Relaxed structures: R3c LiTaO3(11-20) on R3c BiAlO3(11-20)

1 cell of LiTaO3(11-20) on 1 of BiAlO3(11-20), with [1-10-1] along [1-10-1]; the film is strained by +4.7% and −3.7% in the plane and +0.4% along its normal. The learned potential PET-MAD placed the film on the substrate, for up to three pairs of terminations. DFT then relaxed up to 6 Å on each side of the interface, with the rest of the substrate held and the rest of the film rigid, and the same atoms of each slab alone.

The interface (14 Al, 14 Bi, 16 Li, 90 O and 16 Ta atoms), relaxed in r2SCAN+rVV10:
150
Lattice="5.3878 0 0 0.0728 7.5934 0 0 0 53.76" pbc="T T F"
O 4.176 2.322 7.404
O 4.414 5.783 7.567
Bi 5.238 3.905 8.301
Bi 5.234 0.099 8.478
O 3.051 0.223 8.466
Al 3.12 2.039 8.866
Al 3.126 5.962 8.905
O 3.176 4.07 9.011
O 4.565 1.868 9.945
O 1.669 6.189 9.923
O 1.837 2.037 10.12
O 4.433 6.305 10.13
O 0.485 4.061 11.132
Al 0.309 2.127 11.341
Al 0.368 5.93 11.346
Bi 2.72 0.138 11.434
Bi 2.724 3.9 11.43
O 0.496 0.266 11.678
O 1.932 5.84 12.553
O 4.388 2.368 12.665
O 1.702 2.361 12.75
O 4.619 5.865 12.86
O 3.153 0.262 13.835
Bi 0.063 0.044 14.049
Al 3.023 2.116 14.049
Bi 0.099 3.841 14.049
Al 3.06 5.913 14.049
O 3.189 4.058 14.263
O 4.582 2.068 15.237
O 1.712 6.168 15.322
O 1.888 2.068 15.536
O 4.406 6.168 15.451
O 0.495 4.058 16.51
Bi 2.757 0.044 16.724
Al 0.329 2.116 16.724
Bi 2.793 3.841 16.724
Al 0.366 5.913 16.724
O 0.459 0.262 16.938
O 1.925 5.865 17.913
O 4.37 2.372 17.997
O 1.676 2.372 18.127
O 4.619 5.865 18.211
O 3.153 0.262 19.186
Bi 0.063 0.044 19.4
Al 3.023 2.116 19.4
Bi 0.099 3.841 19.4
Al 3.06 5.913 19.4
O 3.189 4.058 19.614
O 4.583 2.079 20.6
O 1.701 6.154 20.656
O 4.414 6.16 20.809
O 1.883 2.084 20.883
O 0.513 4.058 21.889
Bi 2.775 0.053 22.101
Al 0.353 2.123 22.066
Bi 2.807 3.84 22.076
Al 0.398 5.918 22.05
O 0.473 0.261 22.277
O 1.975 5.829 23.248
O 4.427 2.376 23.392
O 1.742 2.378 23.485
O 4.659 5.833 23.591
O 3.146 0.259 24.41
Bi 0.088 3.976 24.612
Bi 0.047 0.15 24.681
Al 3.015 2.132 24.844
Al 3.05 5.961 24.839
O 3.279 4.071 25.106
O 1.609 6.213 25.937
O 4.511 1.798 25.988
O 4.34 6.365 26.241
O 1.853 1.909 26.295
O 0.191 4.067 26.988
Li 3.268 0.6 27.305
Li 3.396 4.164 27.315
Ta 0.409 2.176 27.519
Ta 0.487 5.977 27.501
O 0.338 0.263 28.042
O 4.015 2.555 28.443
O 2.048 5.361 28.497
O 4.74 5.519 29.065
O 1.331 2.552 29.152
O 2.946 0.252 29.387
Ta 3.151 6.065 30.02
Li 0.738 0.515 30.098
Ta 3.116 2.261 30.092
Li 0.778 4.342 30.052
O 3.024 4.049 30.697
O 1.385 6.341 30.982
O 4.647 1.596 31.075
O 1.95 1.603 31.61
O 4.077 6.345 31.691
O 0.307 4.04 31.987
Li 3.432 0.535 32.608
Ta 0.415 2.242 32.602
Li 3.469 4.331 32.635
Ta 0.452 6.038 32.642
O 0.271 0.244 33.257
O 4.035 2.545 33.543
O 2 5.409 33.632
O 4.693 5.409 34.176
O 1.341 2.545 34.266
O 2.965 0.244 34.553
Li 0.738 0.535 35.201
Ta 3.11 2.241 35.209
Li 0.774 4.332 35.174
Ta 3.146 6.038 35.168
O 3.001 4.04 35.822
O 1.377 6.341 36.109
O 4.657 1.612 36.198
O 1.963 1.612 36.742
O 4.072 6.342 36.832
O 0.307 4.04 37.119
Li 3.432 0.535 37.74
Ta 0.415 2.242 37.734
Li 3.469 4.331 37.767
Ta 0.452 6.038 37.774
O 0.271 0.244 38.388
O 4.035 2.545 38.675
O 2 5.409 38.764
O 4.693 5.409 39.308
O 1.341 2.545 39.398
O 2.965 0.244 39.685
Li 0.738 0.535 40.333
Ta 3.11 2.241 40.34
Li 0.774 4.332 40.306
Ta 3.146 6.038 40.3
O 3.001 4.04 40.954
O 4.65 1.654 41.349
O 1.395 6.304 41.261
O 1.984 1.591 41.887
O 4.094 6.389 41.944
O 0.279 4.024 42.333
Li 3.539 0.594 42.687
Li 3.516 4.229 42.859
Ta 0.364 6.032 42.935
Ta 0.539 2.229 42.96
O 0.315 0.245 43.549
O 4.046 2.376 43.793
O 2.089 5.425 43.78
O 4.689 5.5 44.459
O 1.42 2.568 44.58
O 2.754 0.175 45.447
Ta 2.815 5.784 45.446
Ta 3.364 2.12 45.5
Li 0.663 0.311 45.604
Li 0.131 4.275 45.791
O 3.384 3.971 46.121
O 4.85 1.621 46.361
O 1.279 5.726 46.387

The strained slab of R3c LiTaO3(11-20) alone (16 Li, 48 O and 16 Ta atoms), relaxed in r2SCAN+rVV10:
80
Lattice="5.3878 0 0 0.0728 7.5934 0 0 0 33.6" pbc="T T F"
O 2.253 2.337 6.903
O 4.036 6.437 6.904
O 0.152 4.115 7.143
Li 3.385 3.815 7.458
Li 2.787 0.198 7.636
O 0.666 0.32 7.805
Ta 0.704 2.306 7.824
Ta 0.142 5.971 7.765
O 2.071 5.526 8.702
O 4.228 2.606 8.821
O 1.428 2.65 9.493
O 4.842 5.705 9.468
O 3.124 0.254 9.719
Ta 3.147 2.055 10.339
Ta 2.97 5.859 10.314
Li 5.387 3.85 10.402
Li 5.357 7.492 10.587
O 3.228 4.067 10.941
O 4.807 1.699 11.332
O 1.524 6.508 11.386
O 4.247 6.439 11.921
O 2.124 1.793 12.013
O 0.511 4.052 12.318
Ta 0.403 5.851 12.933
Li 2.774 7.558 12.939
Ta 0.366 2.054 12.973
Li 2.737 3.761 12.966
O 0.475 0.255 13.587
O 2.171 5.548 13.873
O 4.206 2.683 13.963
O 1.513 2.684 14.507
O 4.865 5.547 14.597
O 3.168 0.255 14.883
Ta 3.061 2.054 15.499
Li 0.044 3.761 15.505
Ta 3.097 5.851 15.539
Li 0.08 7.558 15.532
O 3.205 4.052 16.153
O 4.829 1.751 16.439
O 1.549 6.48 16.529
O 4.243 6.48 17.073
O 2.134 1.751 17.163
O 0.511 4.052 17.449
Ta 0.366 2.054 18.105
Li 2.737 3.761 18.098
Ta 0.403 5.851 18.065
Li 2.774 7.558 18.07
O 0.475 0.255 18.719
O 2.171 5.548 19.005
O 4.206 2.683 19.095
O 1.513 2.684 19.639
O 4.865 5.547 19.729
O 3.168 0.255 20.015
Ta 3.061 2.054 20.631
Li 0.044 3.761 20.636
Ta 3.097 5.851 20.671
Li 0.08 7.558 20.664
O 3.205 4.052 21.285
O 4.811 1.789 21.591
O 1.556 6.439 21.68
O 4.222 6.502 22.218
O 2.112 1.703 22.275
O 0.54 4.069 22.664
Li 2.667 7.499 23.017
Li 2.69 3.864 23.189
Ta 0.454 2.061 23.266
Ta 0.279 5.863 23.291
O 0.43 0.254 23.88
O 4.117 2.668 24.111
O 2.16 5.716 24.123
O 1.517 2.593 24.79
O 4.786 5.524 24.911
O 3.379 0.324 25.778
Ta 3.391 2.308 25.777
Ta 2.842 5.973 25.831
Li 0.082 0.188 25.935
Li 0.687 3.817 26.121
O 2.822 4.122 26.451
O 4.927 2.367 26.718
O 1.356 6.472 26.692

The interface (14 Al, 14 Bi, 16 Li, 90 O and 16 Ta atoms), relaxed in r2SCAN+rVV10:
150
Lattice="5.3878 0 0 0.0728 7.5934 0 0 0 51.84" pbc="T T F"
O 4.513 5.861 6.534
O 1.227 2.212 6.689
Bi 5.332 0.047 7.436
O 3.182 0.384 7.406
Al 2.711 2.104 7.728
Bi 0.197 3.829 7.654
O 3.005 3.985 7.749
Al 3.206 5.832 7.775
O 4.566 2.132 8.768
O 1.723 6.189 8.814
O 4.385 6.183 9.132
O 1.884 2.035 9.315
O 0.515 4.073 10.081
Bi 2.764 0.033 10.328
Al 0.294 2.102 10.319
Al 0.363 5.932 10.33
Bi 2.787 3.825 10.399
O 0.445 0.254 10.578
O 1.926 5.852 11.509
O 4.35 2.374 11.598
O 1.647 2.416 11.796
O 4.619 5.865 11.834
O 3.153 0.262 12.809
Bi 0.063 0.044 13.023
Al 3.023 2.116 13.023
Bi 0.099 3.841 13.023
Al 3.06 5.913 13.023
O 3.189 4.058 13.237
O 4.582 2.068 14.212
O 1.712 6.168 14.296
O 4.406 6.168 14.425
O 1.888 2.068 14.51
O 0.495 4.058 15.485
Bi 2.757 0.044 15.699
Al 0.329 2.116 15.699
Bi 2.793 3.841 15.699
Al 0.366 5.913 15.699
O 0.459 0.262 15.912
O 1.925 5.865 16.887
O 4.37 2.372 16.972
O 1.676 2.372 17.101
O 4.619 5.865 17.186
O 3.153 0.262 18.16
Bi 0.063 0.044 18.374
Al 3.023 2.116 18.374
Bi 0.099 3.841 18.374
Al 3.06 5.913 18.374
O 3.189 4.058 18.588
O 4.587 2.075 19.564
O 1.705 6.157 19.638
O 4.411 6.165 19.785
O 1.891 2.087 19.867
O 0.501 4.061 20.859
Al 0.344 2.125 21.038
Al 0.392 5.916 21.029
Bi 2.781 0.043 21.082
Bi 2.801 3.831 21.058
O 0.464 0.267 21.249
O 1.956 5.852 22.238
O 4.385 2.393 22.326
O 1.706 2.377 22.478
O 4.646 5.848 22.563
O 3.166 0.27 23.401
Bi 0.083 0.127 23.644
Bi 0.064 3.933 23.598
Al 3.007 2.117 23.822
Al 3.046 5.96 23.809
O 3.244 4.082 24.09
O 4.577 1.906 24.909
O 1.652 6.34 24.938
O 4.363 6.357 25.221
O 1.905 1.898 25.298
O 0.417 4.074 25.941
Li 2.837 0.03 26.168
Li 2.913 3.814 26.223
Ta 0.384 2.114 26.498
Ta 0.448 5.919 26.479
O 0.426 0.264 27.026
O 2.174 5.488 27.384
O 4.15 2.713 27.479
O 1.446 2.645 28.047
O 4.857 5.598 28.109
O 3.128 0.256 28.335
Ta 3.054 2.032 28.98
Li 5.395 3.784 29.011
Ta 3.083 5.838 29.041
Li 0.075 7.561 29.06
O 3.19 4.057 29.658
O 4.794 1.735 29.95
O 1.545 6.489 30.029
O 4.238 6.488 30.568
O 2.11 1.759 30.652
O 0.498 4.054 30.947
Ta 0.354 2.056 31.602
Li 2.725 3.763 31.595
Ta 0.39 5.852 31.562
Li 2.762 7.559 31.568
O 0.462 0.257 32.216
O 2.159 5.549 32.502
O 4.194 2.685 32.592
O 1.5 2.685 33.136
O 4.852 5.549 33.226
O 3.156 0.257 33.513
Ta 3.048 2.056 34.128
Li 5.419 3.762 34.133
Ta 3.084 5.853 34.168
Li 5.455 7.559 34.161
O 3.192 4.053 34.782
O 4.816 1.752 35.068
O 1.536 6.482 35.158
O 4.23 6.482 35.702
O 2.122 1.752 35.792
O 0.498 4.054 36.078
Ta 0.354 2.056 36.734
Li 2.725 3.763 36.727
Ta 0.39 5.852 36.694
Li 2.762 7.559 36.699
O 0.462 0.257 37.348
O 2.159 5.549 37.634
O 4.194 2.685 37.724
O 1.5 2.685 38.268
O 4.852 5.549 38.358
O 3.156 0.257 38.644
Ta 3.048 2.056 39.26
Li 5.419 3.762 39.265
Ta 3.084 5.853 39.3
Li 5.455 7.559 39.293
O 3.192 4.053 39.914
O 4.798 1.79 40.22
O 1.543 6.44 40.309
O 4.209 6.503 40.847
O 2.099 1.704 40.904
O 0.527 4.07 41.293
Li 2.655 7.5 41.646
Li 2.678 3.865 41.818
Ta 0.442 2.062 41.895
Ta 0.267 5.865 41.92
O 0.418 0.256 42.508
O 4.104 2.669 42.74
O 2.148 5.718 42.752
O 1.505 2.594 43.419
O 4.773 5.526 43.54
O 3.366 0.326 44.407
Ta 3.379 2.31 44.406
Ta 2.829 5.974 44.46
Li 0.07 0.19 44.564
Li 0.674 3.819 44.75
O 2.81 4.123 45.081
O 4.915 2.368 45.347
O 1.344 6.473 45.32

The interface (14 Al, 14 Bi, 16 Li, 90 O and 16 Ta atoms), relaxed in r2SCAN+rVV10:
150
Lattice="5.3878 0 0 0.0728 7.5934 0 0 0 53.76" pbc="T T F"
O 2.088 2.393 7.349
O 1.519 5.845 7.53
Bi 0.89 3.89 8.138
O 3.318 0.109 8.204
Bi 0.171 0.002 8.587
Al 3.016 1.836 8.735
Al 2.897 6.042 8.784
O 2.832 4.226 9.05
O 4.528 1.928 9.729
O 4.516 6.167 9.852
O 1.822 1.906 10.103
O 1.698 6.447 10.058
O 0.555 4.067 11.046
Al 0.255 2.152 11.219
Al 0.34 5.932 11.303
Bi 2.764 3.925 11.351
Bi 2.682 0.223 11.487
O 0.401 0.295 11.654
O 1.914 5.855 12.542
O 4.4 2.397 12.594
O 1.726 2.326 12.694
O 4.619 5.865 12.821
O 3.153 0.262 13.796
Bi 0.063 0.044 14.009
Al 3.023 2.116 14.009
Bi 0.099 3.841 14.009
Al 3.06 5.913 14.009
O 3.189 4.058 14.223
O 4.582 2.068 15.198
O 1.712 6.168 15.283
O 4.406 6.168 15.412
O 1.888 2.068 15.496
O 0.495 4.058 16.471
Bi 2.757 0.044 16.685
Al 0.329 2.116 16.685
Bi 2.793 3.841 16.685
Al 0.366 5.913 16.685
O 0.459 0.262 16.899
O 1.925 5.865 17.874
O 4.37 2.372 17.958
O 1.676 2.372 18.088
O 4.619 5.865 18.172
O 3.153 0.262 19.147
Bi 0.063 0.044 19.361
Al 3.023 2.116 19.361
Bi 0.099 3.841 19.361
Al 3.06 5.913 19.361
O 3.189 4.058 19.575
O 4.587 2.076 20.551
O 1.705 6.157 20.625
O 4.411 6.164 20.773
O 1.891 2.087 20.855
O 0.502 4.061 21.847
Al 0.344 2.125 22.025
Bi 2.802 3.83 22.046
Al 0.392 5.916 22.015
Bi 2.781 0.043 22.069
O 0.464 0.267 22.236
O 1.956 5.852 23.224
O 4.385 2.392 23.313
O 1.706 2.377 23.465
O 4.647 5.847 23.55
O 3.168 0.271 24.388
Bi 0.084 0.127 24.63
Bi 0.064 3.932 24.585
Al 3.007 2.117 24.811
Al 3.047 5.961 24.796
O 3.245 4.083 25.077
O 4.578 1.909 25.895
O 1.652 6.341 25.924
O 4.364 6.356 26.209
O 1.907 1.898 26.285
O 0.424 4.074 26.928
Li 2.835 0.019 27.165
Li 2.904 3.813 27.211
Ta 0.385 2.114 27.485
Ta 0.449 5.918 27.465
O 0.427 0.264 28.014
O 2.177 5.493 28.37
O 4.152 2.715 28.465
O 1.448 2.646 29.033
O 4.86 5.598 29.096
O 3.132 0.257 29.323
Ta 3.057 2.034 29.967
Li 5.398 3.785 29.998
Ta 3.085 5.84 30.029
Li 0.078 7.563 30.047
O 3.191 4.058 30.645
O 4.796 1.737 30.937
O 1.547 6.491 31.017
O 2.112 1.761 31.639
O 4.241 6.49 31.555
O 0.501 4.055 31.934
Ta 0.393 5.854 32.55
Ta 0.356 2.058 32.59
Li 2.727 3.764 32.582
Li 2.764 7.561 32.555
O 0.465 0.258 33.204
O 2.161 5.551 33.49
O 4.196 2.687 33.58
O 1.503 2.687 34.124
O 4.855 5.551 34.213
O 3.159 0.259 34.5
Ta 3.05 2.057 35.115
Li 5.422 3.764 35.121
Li 5.458 7.561 35.148
Ta 3.087 5.854 35.156
O 3.195 4.055 35.77
O 4.819 1.754 36.056
O 1.539 6.483 36.146
O 4.233 6.483 36.69
O 2.124 1.754 36.779
O 0.501 4.055 37.066
Ta 0.356 2.058 37.722
Li 2.727 3.764 37.714
Ta 0.393 5.854 37.681
Li 2.764 7.561 37.687
O 0.465 0.258 38.336
O 2.161 5.551 38.622
O 4.196 2.687 38.711
O 1.503 2.687 39.255
O 4.855 5.551 39.345
O 3.159 0.259 39.632
Ta 3.05 2.057 40.247
Li 5.422 3.764 40.253
Ta 3.087 5.854 40.288
Li 5.458 7.561 40.28
O 3.195 4.055 40.901
O 4.824 1.763 41.204
O 1.561 6.453 41.294
O 4.24 6.526 41.836
O 2.133 1.728 41.877
O 0.421 4.079 42.236
Li 2.647 7.531 42.631
Ta 0.331 2.046 42.864
Li 2.845 3.732 42.86
Ta 0.334 5.867 42.87
O 0.582 0.267 43.511
O 2.219 5.677 43.774
O 4.294 2.477 44.022
O 1.654 2.863 44.171
O 4.867 5.519 44.502
Li 5.288 3.796 45.298
O 3.475 0.245 45.53
Ta 2.956 5.905 45.469
Ta 2.73 2.179 45.55
Li 0.236 0.108 45.7
O 3.321 3.961 46.111
O 1.452 6.192 46.366
O 1.253 1.732 46.453

The strained slab of R3c LiTaO3(11-20) alone (16 Li, 48 O and 16 Ta atoms), relaxed in r2SCAN+rVV10:
80
Lattice="5.3878 0 0 0.0728 7.5934 0 0 0 33.6" pbc="T T F"
O 3.978 1.74 6.751
O 4.169 6.169 6.843
O 0.657 3.957 7.107
Li 2.979 0.105 7.463
O 0.784 0.238 7.691
Ta 0.059 2.176 7.67
Ta 0.281 5.895 7.749
Li 2.611 3.801 7.895
O 2.183 5.514 8.716
O 4.371 2.855 9.048
O 1.621 2.462 9.182
O 4.925 5.664 9.44
O 3.297 0.26 9.711
Ta 3.045 2.042 10.35
Ta 3.046 5.867 10.346
Li 0.165 3.741 10.36
Li 5.368 7.534 10.586
O 3.131 4.076 10.979
O 4.837 1.721 11.347
O 1.561 6.524 11.38
O 4.268 6.449 11.923
O 2.142 1.766 12.009
O 0.517 4.055 12.317
Ta 0.409 5.854 12.933
Li 2.78 7.56 12.938
Ta 0.372 2.057 12.973
Li 2.743 3.764 12.966
O 0.48 0.258 13.587
O 2.177 5.551 13.873
O 4.212 2.686 13.963
O 1.518 2.686 14.507
O 4.87 5.55 14.596
O 3.174 0.258 14.883
Ta 3.066 2.057 15.498
Li 0.05 3.764 15.504
Ta 3.102 5.854 15.539
Li 0.086 7.561 15.531
O 3.211 4.055 16.153
O 4.834 1.754 16.439
O 1.554 6.483 16.529
O 4.249 6.483 17.073
O 2.14 1.754 17.162
O 0.517 4.055 17.449
Ta 0.372 2.057 18.105
Li 2.743 3.764 18.097
Ta 0.409 5.854 18.064
Li 2.78 7.56 18.07
O 0.48 0.258 18.719
O 2.177 5.551 19.005
O 4.212 2.686 19.095
O 1.518 2.687 19.639
O 4.87 5.55 19.728
O 3.174 0.258 20.015
Ta 3.066 2.057 20.63
Li 0.05 3.764 20.636
Ta 3.102 5.854 20.671
Li 0.086 7.561 20.663
O 3.211 4.055 21.285
O 4.84 1.763 21.587
O 1.576 6.453 21.677
O 4.256 6.526 22.219
O 2.149 1.728 22.26
O 0.437 4.079 22.619
Li 2.663 7.531 23.014
Ta 0.347 2.046 23.247
Li 2.86 3.731 23.243
Ta 0.35 5.867 23.253
O 0.598 0.266 23.894
O 2.235 5.677 24.157
O 4.31 2.477 24.405
O 1.67 2.862 24.554
O 4.883 5.519 24.885
Li 5.303 3.795 25.681
O 3.49 0.245 25.913
Ta 2.745 2.178 25.933
Ta 2.972 5.905 25.852
Li 0.252 0.108 26.083
O 3.337 3.961 26.494
O 1.467 6.192 26.749
O 1.268 1.731 26.836
